Relaxed structures from a DFT study of these cases:
- tetraisopropoxohafnium adsorbed on a full inhibitor layer of (dimethylamino)trimethylsilane (bound by SiMe3(NMe2) → SiC5H14N* + ½ H2; 1.9 per nm²) on bare Ru(0001)
- the reaction Hf(OiPr)4 → C12H27HfO4* + H* (by C-H scission; Hf(OiPr)4 = tetraisopropoxohafnium) at a full inhibitor layer of (dimethylamino)trimethylsilane (bound by SiMe3(NMe2) → SiC5H14N* + ½ H2; 1.9 per nm²) on bare Ru(0001)
- the reaction [C5H14NSi]* + Hf(OiPr)4 → OiPr* + [C5H14NSi]Hf(OiPr)3* (Hf(OiPr)4 = tetraisopropoxohafnium) at a full inhibitor layer of (dimethylamino)trimethylsilane (bound by SiMe3(NMe2) → SiC5H14N* + ½ H2; 1.9 per nm²) on bare Ru(0001)
- tetraisopropoxohafnium adsorbed on a full inhibitor layer of (dimethylamino)trimethylsilane (bound by SiMe3(NMe2) → SiC5H14N* + ½ H2; 1.9 per nm²), less one molecule per cell, on bare Ru(0001)
- the reaction Hf(OiPr)4 → C12H27HfO4* + H* (by C-H scission; Hf(OiPr)4 = tetraisopropoxohafnium) at a full inhibitor layer of (dimethylamino)trimethylsilane (bound by SiMe3(NMe2) → SiC5H14N* + ½ H2; 1.9 per nm²), less one molecule per cell, on bare Ru(0001)

They can include metastable forms and reference structures, such as a clean host or a free molecule. Learned potentials proposed many of the starting structures, and made any amorphous part.

A slab (C27H70HfN3O4Ru100Si3), relaxed in r2SCAN+rVV10 with the first 50 atoms held:
208
Lattice="13.485 0 0 -6.7425 11.6784 0 0 0 32.5" pbc="T T F"
Ru 0 1.557 6
Ru 2.697 1.557 6
Ru 5.394 1.557 6
Ru 8.091 1.557 6
Ru 10.788 1.557 6
Ru -1.349 3.893 6
Ru 1.348 3.893 6
Ru 4.045 3.893 6
Ru 6.742 3.893 6
Ru 9.439 3.893 6
Ru -2.697 6.229 6
Ru 0 6.229 6
Ru 2.697 6.229 6
Ru 5.394 6.229 6
Ru 8.091 6.229 6
Ru -4.046 8.564 6
Ru -1.349 8.564 6
Ru 1.348 8.564 6
Ru 4.045 8.564 6
Ru 6.742 8.564 6
Ru -5.394 10.9 6
Ru -2.697 10.9 6
Ru 0 10.9 6
Ru 2.697 10.9 6
Ru 5.394 10.9 6
Ru 1.348 0.779 8.126
Ru 4.045 0.779 8.126
Ru 6.742 0.779 8.126
Ru 9.439 0.779 8.126
Ru 12.136 0.779 8.126
Ru 0 3.114 8.126
Ru 2.697 3.114 8.126
Ru 5.394 3.114 8.126
Ru 8.091 3.114 8.126
Ru 10.788 3.114 8.126
Ru -1.349 5.45 8.126
Ru 1.348 5.45 8.126
Ru 4.045 5.45 8.126
Ru 6.742 5.45 8.126
Ru 9.439 5.45 8.126
Ru -2.697 7.786 8.126
Ru 0 7.786 8.126
Ru 2.697 7.786 8.126
Ru 5.394 7.786 8.126
Ru 8.091 7.786 8.126
Ru -4.046 10.121 8.126
Ru -1.349 10.121 8.126
Ru 1.348 10.121 8.126
Ru 4.045 10.121 8.126
Ru 6.742 10.121 8.126
Ru 5.411 1.555 10.244
Ru 8.101 1.557 10.236
Ru -1.359 3.898 10.238
Ru 1.361 3.895 10.237
Ru 4.042 3.894 10.244
Ru 9.441 3.892 10.249
Ru 0.005 6.227 10.245
Ru 4.037 8.561 10.25
Ru 6.734 8.568 10.238
Ru -5.394 10.914 10.222
Ru -2.7 10.893 10.245
Ru 0.011 1.551 10.258
Ru 2.686 1.556 10.259
Ru 10.792 1.559 10.254
Ru 6.743 3.898 10.253
Ru -2.691 6.217 10.259
Ru 2.7 6.225 10.264
Ru 5.405 6.228 10.269
Ru 8.074 6.228 10.26
Ru -4.058 8.564 10.257
Ru -1.345 8.553 10.254
Ru 1.351 8.566 10.267
Ru 0.012 10.9 10.256
Ru 2.693 10.89 10.254
Ru 5.39 10.896 10.251
Ru 4.089 0.804 12.303
Ru 6.699 0.789 12.318
Ru 9.47 0.8 12.286
Ru 12.105 0.783 12.285
Ru 0.002 3.07 12.271
Ru 2.71 3.111 12.295
Ru 5.353 3.131 12.275
Ru 8.115 3.097 12.284
Ru 10.78 3.091 12.297
Ru -1.281 5.426 12.335
Ru 1.326 5.432 12.345
Ru 9.454 5.448 12.31
Ru 4.019 5.452 12.299
Ru 8.122 7.735 12.33
Ru -2.691 7.8 12.296
Ru 0.003 7.808 12.288
Ru 2.719 7.783 12.302
Ru 5.371 7.798 12.299
Ru -4.039 10.126 12.315
Ru -1.348 10.061 12.269
Ru 4.064 10.091 12.289
Ru 6.743 10.128 12.311
Ru 1.353 0.757 12.39
Ru 6.718 5.412 12.411
Ru 1.344 10.144 12.414
O 0.011 5.16 14.045
C 9.069 6.981 14.115
C -5.303 11.061 14.075
H 4.569 0.391 14.213
C 5.659 0.72 14.197
H 9.503 5.917 14.206
H -4.4 10.344 14.214
H 7.287 10.386 14.27
H 12.113 0.445 14.605
H 8.926 0.811 14.611
H 0.455 2.671 14.63
H -3.609 7.6 14.557
H 5.664 1.698 14.694
H 7.136 3.175 14.69
H -0.105 7.1 14.679
N 1.352 10.532 14.75
H 3.354 11.145 14.682
N 6.796 5.259 14.765
H 5.664 8.286 14.785
H 8.6 4.133 14.92
H -1.449 8.959 14.86
H 2.934 2.334 15.016
H 4.976 4.216 14.98
H 4.81 5.971 14.975
C 0.022 6.088 15.116
H 2.705 8.961 15.107
C 2.399 11.511 15.073
C 7.545 4.061 15.195
H 2.162 6.321 15.152
H 1.005 8.507 15.195
C 5.436 5.148 15.327
Si 7.639 6.765 15.287
Si -0.269 11.143 15.297
H -1.111 2.868 15.443
H -2.073 5.742 15.449
C 1.715 9.285 15.446
C -0.074 2.569 15.589
C 6.356 8.084 15.611
Si 1.584 0.331 15.665
C 12.277 0.394 15.698
C -1.35 9.667 15.688
C 1.36 6.018 15.833
H 6.875 9.018 15.834
C 2.844 1.681 15.89
H -2.353 10.038 15.916
C -1.159 5.84 16.042
H 5.636 11.023 15.981
N 0.001 1.161 16.084
H 3.828 1.254 16.092
H 1.562 4.99 16.144
H 11.388 0.823 16.178
H 2.489 11.656 16.161
H 0.412 3.244 16.302
H 7.462 3.915 16.283
H 5.461 5.143 16.43
H 5.777 7.799 16.497
H 1.739 9.428 16.539
H -1.019 4.926 16.624
H -0.976 9.137 16.569
H -1.283 6.674 16.739
H 1.372 6.66 16.719
H 7.204 1.307 16.839
H 2.563 2.276 16.764
H -4.186 10.112 16.943
C 6.757 0.318 16.959
H 9.2 5.776 16.997
C 8.351 6.462 17.015
C -4.965 10.852 17.146
H 10.403 3.945 17.33
H 5.783 0.458 17.439
H 8.712 7.414 17.419
H -5.87 10.292 17.387
H 0.636 11.418 17.65
H 7.605 6.073 17.718
H 4.19 9.76 17.651
H 9.142 1.904 17.939
H -4.653 11.394 18.047
Hf -0.397 1.412 18.22
O 11.653 2.641 18.244
H 2.652 4.201 18.18
C 10.533 3.503 18.327
H 3.235 10.957 18.546
C 3.861 10.068 18.647
C 9.299 2.693 18.676
H 8.412 3.33 18.688
H 6.309 8.812 18.689
H 3.811 2.022 18.787
H -1.768 5.153 19.049
O 5.792 11.442 18.994
O 1.144 2.15 19.062
H 3.253 9.265 19.068
C 2.259 4.266 19.197
H 1.295 4.777 19.159
C 10.819 4.603 19.332
H 9.985 5.305 19.375
C 5.061 10.356 19.533
H 9.413 2.232 19.661
C 5.976 9.152 19.672
C 3.42 2.11 19.803
C 2.111 2.879 19.796
H 2.948 4.869 19.791
H 3.277 1.108 20.209
H 5.448 8.328 20.156
H 10.968 4.171 20.325
H 6.854 9.401 20.268
H 4.164 2.627 20.412
H 4.712 10.659 20.529
H 1.74 2.967 20.826

A slab (C27H70HfN3O4Ru100Si3), relaxed in r2SCAN+rVV10 with the first 50 atoms held:
208
Lattice="13.485 0 0 -6.7425 11.6784 0 0 0 32.5" pbc="T T F"
Ru 0 1.557 6
Ru 2.697 1.557 6
Ru 5.394 1.557 6
Ru 8.091 1.557 6
Ru 10.788 1.557 6
Ru -1.349 3.893 6
Ru 1.348 3.893 6
Ru 4.045 3.893 6
Ru 6.742 3.893 6
Ru 9.439 3.893 6
Ru -2.697 6.229 6
Ru 0 6.229 6
Ru 2.697 6.229 6
Ru 5.394 6.229 6
Ru 8.091 6.229 6
Ru -4.046 8.564 6
Ru -1.349 8.564 6
Ru 1.348 8.564 6
Ru 4.045 8.564 6
Ru 6.742 8.564 6
Ru -5.394 10.9 6
Ru -2.697 10.9 6
Ru 0 10.9 6
Ru 2.697 10.9 6
Ru 5.394 10.9 6
Ru 1.348 0.779 8.126
Ru 4.045 0.779 8.126
Ru 6.742 0.779 8.126
Ru 9.439 0.779 8.126
Ru 12.136 0.779 8.126
Ru 0 3.114 8.126
Ru 2.697 3.114 8.126
Ru 5.394 3.114 8.126
Ru 8.091 3.114 8.126
Ru 10.788 3.114 8.126
Ru -1.349 5.45 8.126
Ru 1.348 5.45 8.126
Ru 4.045 5.45 8.126
Ru 6.742 5.45 8.126
Ru 9.439 5.45 8.126
Ru -2.697 7.786 8.126
Ru 0 7.786 8.126
Ru 2.697 7.786 8.126
Ru 5.394 7.786 8.126
Ru 8.091 7.786 8.126
Ru -4.046 10.121 8.126
Ru -1.349 10.121 8.126
Ru 1.348 10.121 8.126
Ru 4.045 10.121 8.126
Ru 6.742 10.121 8.126
Ru 5.396 1.57 10.237
Ru 8.1 1.563 10.243
Ru -1.357 3.896 10.234
Ru 1.357 3.899 10.236
Ru 4.044 3.896 10.244
Ru 9.441 3.891 10.247
Ru -1.343 8.557 10.241
Ru 4.04 8.563 10.245
Ru 6.735 8.566 10.239
Ru -5.39 10.916 10.226
Ru 0.008 1.555 10.262
Ru 2.686 1.559 10.254
Ru 10.79 1.557 10.256
Ru 6.744 3.901 10.251
Ru -2.69 6.222 10.261
Ru 0.005 6.234 10.252
Ru 2.699 6.228 10.262
Ru 5.403 6.23 10.266
Ru 8.074 6.229 10.259
Ru -4.052 8.564 10.256
Ru 1.344 8.566 10.268
Ru -2.69 10.884 10.252
Ru 0.01 10.886 10.252
Ru 2.688 10.892 10.26
Ru 5.392 10.899 10.255
Ru 4.065 0.789 12.285
Ru 6.725 0.812 12.285
Ru 9.481 0.801 12.293
Ru 12.102 0.771 12.291
Ru 0.005 3.089 12.276
Ru 2.72 3.108 12.294
Ru 5.362 3.133 12.275
Ru 8.12 3.095 12.288
Ru 10.766 3.09 12.295
Ru -1.281 5.427 12.327
Ru 1.325 5.444 12.338
Ru 4.024 5.446 12.293
Ru 9.458 5.454 12.308
Ru 8.123 7.728 12.338
Ru -2.678 7.806 12.294
Ru -0.009 7.817 12.295
Ru 2.719 7.779 12.299
Ru 5.372 7.806 12.295
Ru -4.059 10.121 12.317
Ru 4.069 10.101 12.294
Ru 6.747 10.128 12.317
Ru -1.321 10.166 12.348
Ru 1.348 0.759 12.38
Ru 6.7 5.421 12.408
Ru 1.376 10.107 12.415
O 0.013 4.987 14.015
C -1.186 11.569 14.021
H 6.285 0.8 14.121
C 9.11 6.897 14.091
C -5.299 11.064 14.061
H 9.535 5.816 14.173
H -4.389 10.369 14.229
H 7.304 10.401 14.301
H 4.609 0.337 14.411
H -0.824 2.059 14.458
H -3.55 7.496 14.528
H 3.171 11.283 14.736
H 8.52 0.68 14.847
H 2.121 2.877 14.823
H 6.517 3.234 14.774
N 6.667 5.335 14.763
H -0.017 6.85 14.821
N 1.331 10.276 14.802
H 8.178 3.84 14.877
H 4.674 4.667 14.906
H 4.853 6.425 14.947
H -1.371 8.289 15.037
H 6.061 8.508 14.978
H 2.955 8.959 15.044
H 5.371 11.385 14.982
H 1.374 8.182 15.078
H 3.558 1.967 15.239
C 7.15 4.015 15.214
C 0.007 5.809 15.177
C 2.189 11.408 15.202
C 5.294 5.487 15.289
H 2.153 5.751 15.329
Si 7.744 6.673 15.324
Si -0.378 10.552 15.338
H -2.127 5.613 15.358
C 1.923 9.064 15.398
Si 1.588 0.524 15.522
C 2.518 2.137 15.526
C -0.667 2.196 15.545
H 0.013 3.034 15.676
C 6.714 8.158 15.783
C -1.242 8.99 15.862
H 11.844 2.417 15.988
C -1.247 5.564 16.003
C 1.282 5.605 15.977
H 7.416 8.964 16.016
C 5.648 11.541 16.037
N -0.096 0.96 16.146
H -2.241 9.255 16.222
H 7.104 3.932 16.31
H 2.306 11.45 16.296
H 1.325 4.595 16.391
H 5.286 5.45 16.391
H 6.052 10.614 16.442
H 2.513 2.557 16.539
H -1.223 4.583 16.481
H 1.928 9.122 16.501
H 11.478 0.136 16.584
H 6.834 0.916 16.743
H 6.117 7.952 16.678
H -0.713 8.502 16.686
H -3.407 10.964 16.672
H 9.196 5.289 16.841
H -1.348 6.319 16.786
H 1.33 6.317 16.808
H 9.54 2.335 16.897
C -0.297 11.589 16.92
C 8.516 6.135 16.966
C -4.416 11.255 16.978
H -4.947 10.34 17.245
H 5.434 0.017 17.325
H 9.104 6.969 17.365
H 7.769 5.867 17.72
H 0.314 11.122 17.699
H 2.449 0.179 17.886
C 9.314 2.395 17.965
H 8.407 2.99 18.084
Hf -0.173 1.416 18.287
H 9.117 1.386 18.337
H 10.684 4.01 18.317
H 2.608 4.051 18.268
O 11.62 2.22 18.57
H 4.791 9.694 18.61
O 1.224 2.634 18.696
C 10.461 3.02 18.736
H 7.199 8.898 18.693
H 0.539 5.135 19.101
C 2.098 3.648 19.154
O 6.682 11.471 19.281
H 3.678 2.245 19.582
C 7.256 9.195 19.743
C 4.856 9.968 19.666
C 1.285 4.755 19.8
H 4.189 10.812 19.847
H -5.204 9.498 19.961
C 6.289 10.332 20.022
C 3.129 3.041 20.087
H 1.932 5.582 20.099
C 10.157 3.162 20.215
H 4.513 9.12 20.261
H 3.843 3.799 20.414
H 9.293 3.812 20.364
H 7.011 8.325 20.356
H 9.936 2.184 20.65
H 11.01 3.593 20.742
H 0.774 4.376 20.689
H 2.64 2.621 20.969
H 6.343 10.597 21.086

A slab (C15H42N3Ru100Si3), relaxed in r2SCAN+rVV10 with the first 50 atoms held:
163
Lattice="13.485 0 0 -6.7425 11.6784 0 0 0 25" pbc="T T F"
Ru 0 1.557 6
Ru 2.697 1.557 6
Ru 5.394 1.557 6
Ru 8.091 1.557 6
Ru 10.788 1.557 6
Ru -1.349 3.893 6
Ru 1.348 3.893 6
Ru 4.045 3.893 6
Ru 6.742 3.893 6
Ru 9.439 3.893 6
Ru -2.697 6.229 6
Ru 0 6.229 6
Ru 2.697 6.229 6
Ru 5.394 6.229 6
Ru 8.091 6.229 6
Ru -4.046 8.564 6
Ru -1.349 8.564 6
Ru 1.348 8.564 6
Ru 4.045 8.564 6
Ru 6.742 8.564 6
Ru -5.394 10.9 6
Ru -2.697 10.9 6
Ru 0 10.9 6
Ru 2.697 10.9 6
Ru 5.394 10.9 6
Ru 1.348 0.779 8.126
Ru 4.045 0.779 8.126
Ru 6.742 0.779 8.126
Ru 9.439 0.779 8.126
Ru 12.136 0.779 8.126
Ru 0 3.114 8.126
Ru 2.697 3.114 8.126
Ru 5.394 3.114 8.126
Ru 8.091 3.114 8.126
Ru 10.788 3.114 8.126
Ru -1.349 5.45 8.126
Ru 1.348 5.45 8.126
Ru 4.045 5.45 8.126
Ru 6.742 5.45 8.126
Ru 9.439 5.45 8.126
Ru -2.697 7.786 8.126
Ru 0 7.786 8.126
Ru 2.697 7.786 8.126
Ru 5.394 7.786 8.126
Ru 8.091 7.786 8.126
Ru -4.046 10.121 8.126
Ru -1.349 10.121 8.126
Ru 1.348 10.121 8.126
Ru 4.045 10.121 8.126
Ru 6.742 10.121 8.126
Ru 0.004 1.559 10.249
Ru 5.399 1.57 10.241
Ru 8.1 1.558 10.248
Ru -1.35 3.895 10.245
Ru 4.044 3.893 10.246
Ru -1.341 8.558 10.237
Ru 4.043 8.566 10.248
Ru 6.734 8.57 10.24
Ru -5.392 10.92 10.23
Ru 2.688 1.564 10.251
Ru 10.787 1.558 10.256
Ru 1.35 3.894 10.253
Ru 6.742 3.902 10.252
Ru 9.443 3.892 10.254
Ru -2.688 6.222 10.251
Ru 0.002 6.228 10.253
Ru 2.696 6.225 10.258
Ru 5.404 6.233 10.263
Ru 8.074 6.232 10.255
Ru -4.056 8.567 10.255
Ru 1.343 8.565 10.261
Ru -2.692 10.882 10.254
Ru 0.011 10.886 10.253
Ru 2.689 10.893 10.26
Ru 5.391 10.9 10.262
Ru 4.07 0.784 12.284
Ru 6.729 0.796 12.296
Ru 9.464 0.8 12.294
Ru 12.096 0.78 12.302
Ru -0.001 3.127 12.316
Ru 2.698 3.124 12.3
Ru 5.359 3.127 12.277
Ru 8.115 3.091 12.288
Ru 10.775 3.112 12.296
Ru -1.315 5.448 12.297
Ru 4.025 5.445 12.293
Ru 1.352 5.457 12.304
Ru 9.467 5.467 12.306
Ru 8.127 7.735 12.331
Ru -2.683 7.8 12.289
Ru -0.006 7.756 12.296
Ru 2.716 7.766 12.295
Ru 5.376 7.806 12.296
Ru -4.07 10.138 12.32
Ru 4.066 10.104 12.289
Ru 6.753 10.137 12.322
Ru -1.328 10.163 12.331
Ru 1.356 0.773 12.361
Ru 6.707 5.419 12.409
Ru 1.377 10.088 12.407
C -1.149 11.497 14.03
C 9.105 6.92 14.087
C -5.323 11.146 14.068
H 6.359 0.686 14.163
H 9.538 5.85 14.192
H -4.431 10.44 14.255
H 7.255 10.493 14.282
H 4.666 0.271 14.442
H -0.402 2.922 14.358
H -3.568 7.526 14.531
H 11.914 0.726 14.599
H 6.761 3.183 14.743
N 6.731 5.292 14.725
N 1.338 10.066 14.743
H 8.369 3.93 14.808
H 5.853 8.374 14.841
H 3.261 10.916 14.841
H 8.692 0.424 14.881
H 4.811 4.444 14.939
H 4.827 6.211 14.946
H 1.221 7.949 14.935
H -1.155 7.989 14.93
H 2.86 8.615 14.915
H 3.055 2.374 14.958
C 7.336 4.016 15.165
C 2.259 11.114 15.236
C 5.361 5.324 15.288
Si 7.7 6.713 15.298
C 1.838 8.78 15.279
Si -0.374 10.358 15.288
C -0.096 2.826 15.443
Si 1.469 0.54 15.646
H 0.842 3.363 15.565
C 12.233 0.758 15.673
C 6.55 8.135 15.651
C -1.249 8.763 15.696
N -0.003 1.454 15.839
C 2.889 1.736 15.832
H -2.316 8.993 15.796
H 7.161 9.024 15.822
H 3.823 1.211 16.047
H -0.895 3.346 15.987
H 5.556 11.401 16.018
H 11.422 1.263 16.213
H 7.326 3.929 16.259
H 2.305 11.12 16.333
H 5.388 5.308 16.388
H 1.858 8.794 16.379
H 5.985 7.939 16.567
H 2.674 2.371 16.698
H -0.899 8.368 16.654
H 6.823 0.626 16.825
H 9.213 5.505 16.903
C -0.307 11.288 16.925
C 8.449 6.282 16.969
H -4.403 10.288 16.978
C -5.164 11.061 17.125
H 7.377 10.557 17.343
H -1.326 11.36 17.318
H 8.932 7.18 17.369
H 7.7 5.968 17.702
H 0.289 10.768 17.68
H -4.889 11.637 18.012

A slab (C22H56HfN2O4Ru100Si2), relaxed in r2SCAN+rVV10 with the first 50 atoms held:
187
Lattice="13.485 0 0 -6.7425 11.6784 0 0 0 27.5" pbc="T T F"
Ru 0 1.557 6
Ru 2.697 1.557 6
Ru 5.394 1.557 6
Ru 8.091 1.557 6
Ru 10.788 1.557 6
Ru -1.349 3.893 6
Ru 1.348 3.893 6
Ru 4.045 3.893 6
Ru 6.742 3.893 6
Ru 9.439 3.893 6
Ru -2.697 6.229 6
Ru 0 6.229 6
Ru 2.697 6.229 6
Ru 5.394 6.229 6
Ru 8.091 6.229 6
Ru -4.046 8.564 6
Ru -1.349 8.564 6
Ru 1.348 8.564 6
Ru 4.045 8.564 6
Ru 6.742 8.564 6
Ru -5.394 10.9 6
Ru -2.697 10.9 6
Ru 0 10.9 6
Ru 2.697 10.9 6
Ru 5.394 10.9 6
Ru 1.348 0.779 8.126
Ru 4.045 0.779 8.126
Ru 6.742 0.779 8.126
Ru 9.439 0.779 8.126
Ru 12.136 0.779 8.126
Ru 0 3.114 8.126
Ru 2.697 3.114 8.126
Ru 5.394 3.114 8.126
Ru 8.091 3.114 8.126
Ru 10.788 3.114 8.126
Ru -1.349 5.45 8.126
Ru 1.348 5.45 8.126
Ru 4.045 5.45 8.126
Ru 6.742 5.45 8.126
Ru 9.439 5.45 8.126
Ru -2.697 7.786 8.126
Ru 0 7.786 8.126
Ru 2.697 7.786 8.126
Ru 5.394 7.786 8.126
Ru 8.091 7.786 8.126
Ru -4.046 10.121 8.126
Ru -1.349 10.121 8.126
Ru 1.348 10.121 8.126
Ru 4.045 10.121 8.126
Ru 6.742 10.121 8.126
Ru 0.005 1.57 10.247
Ru 2.697 1.56 10.234
Ru 5.395 1.561 10.248
Ru 10.777 1.566 10.246
Ru 4.049 3.895 10.245
Ru 6.734 3.897 10.232
Ru 9.443 3.905 10.246
Ru 0.002 6.225 10.247
Ru -1.346 8.56 10.244
Ru 4.046 8.559 10.234
Ru 2.695 10.893 10.243
Ru 8.087 1.553 10.254
Ru -1.338 3.89 10.255
Ru 1.344 3.887 10.255
Ru -2.702 6.229 10.254
Ru 2.696 6.228 10.256
Ru 5.406 6.227 10.268
Ru 8.081 6.233 10.288
Ru -4.054 8.558 10.255
Ru 1.343 8.574 10.257
Ru 6.741 8.55 10.276
Ru -5.386 10.907 10.253
Ru -2.691 10.884 10.257
Ru 0 10.885 10.255
Ru 5.387 10.893 10.255
Ru 1.305 0.762 12.337
Ru 4.016 0.794 12.282
Ru 6.725 0.805 12.267
Ru 9.456 0.804 12.279
Ru 12.132 0.768 12.293
Ru 2.729 3.116 12.289
Ru 5.356 3.092 12.284
Ru 8.097 3.101 12.275
Ru 10.762 3.14 12.286
Ru -1.362 5.476 12.286
Ru 1.37 5.463 12.29
Ru 4.021 5.451 12.307
Ru 9.489 5.454 12.293
Ru -2.684 7.766 12.295
Ru -0.002 7.761 12.306
Ru 2.715 7.754 12.283
Ru 5.356 7.774 12.322
Ru -4.026 10.122 12.289
Ru 4.059 10.08 12.279
Ru 6.74 10.126 12.302
Ru 0.007 3.147 12.396
Ru 6.746 5.394 12.403
Ru 8.078 7.815 12.403
Ru -1.354 10.151 12.363
Ru 1.389 10.154 12.381
C 0.05 0.279 14.044
H 12.403 0.532 14.159
H 7.781 3.105 14.265
H 9.434 0.562 14.467
H 0.594 7.529 14.537
C -1.333 10.651 14.456
H 6.832 10.926 14.454
H 5.478 0.061 14.636
O 6.897 4.932 14.6
O 7.91 8.219 14.601
H -4.266 9.776 14.611
H 3.69 10.115 14.649
N 1.596 10.426 14.64
H 7.669 0.762 14.697
N -0.023 3.128 14.707
H 11.433 2.497 14.826
H -1.804 4.247 14.758
H -2.917 7.761 14.797
H 3.048 2.269 14.878
H 1.777 4.232 14.884
H 0.295 5.2 14.905
H 2.73 8.651 14.885
H -2.29 10.35 14.893
C 8.534 0.161 14.984
C 7.546 3.783 15.131
H 9.479 4.711 15.108
Hf 6.525 6.828 15.114
C 2.782 9.709 15.129
C -1.412 3.314 15.176
C 0.75 4.264 15.246
Si 0.666 1.543 15.276
H 4.065 4.726 15.272
C -4.612 8.984 15.315
C 0.122 7.977 15.429
Si 0.039 9.839 15.373
H 5.697 2.722 15.46
H 2.781 6.775 15.528
H -0.868 7.533 15.529
H 2.929 0.661 15.555
C 2.499 1.667 15.608
O 4.736 7.317 15.716
C -3.442 8.107 15.699
C 8.86 4.125 15.796
C 6.597 3.003 16.016
H 9.396 3.204 16.038
H 8.721 0.285 16.062
C 3.618 6.618 16.226
H -3.803 7.229 16.238
H 2.905 9.839 16.213
H 7.352 10.238 16.196
H -1.461 3.371 16.272
H 0.744 4.259 16.348
C 3.901 5.128 16.279
H 0.725 7.662 16.287
H -2.735 8.647 16.332
H 7.084 2.097 16.38
C -5.261 9.664 16.507
H 2.68 2.064 16.612
H 3.076 4.581 16.737
H 8.694 4.701 16.705
H 12.321 0.93 16.901
H 6.312 3.601 16.881
H 4.794 4.946 16.875
O 7.246 6.571 16.922
C -0.112 1.22 16.964
H -4.552 10.344 16.987
H 7.896 8.929 17.239
C 0.036 10.395 17.176
H -0.128 11.47 17.287
H 0.425 0.416 17.471
H -0.044 2.102 17.608
C 3.251 7.159 17.6
H 3.045 8.228 17.561
H -0.788 9.891 17.692
H 0.953 10.129 17.711
H 2.367 6.65 17.992
C 7.254 6.697 18.327
H 4.077 6.999 18.297
H -4.33 7.765 18.432
H 9.285 6.011 18.587
H 6.66 7.586 18.596
H 5.602 5.324 18.659
H 7.209 4.586 18.778
C 8.677 6.88 18.847
C 6.624 5.483 18.997
H 8.668 6.976 19.935
H 6.605 5.62 20.08
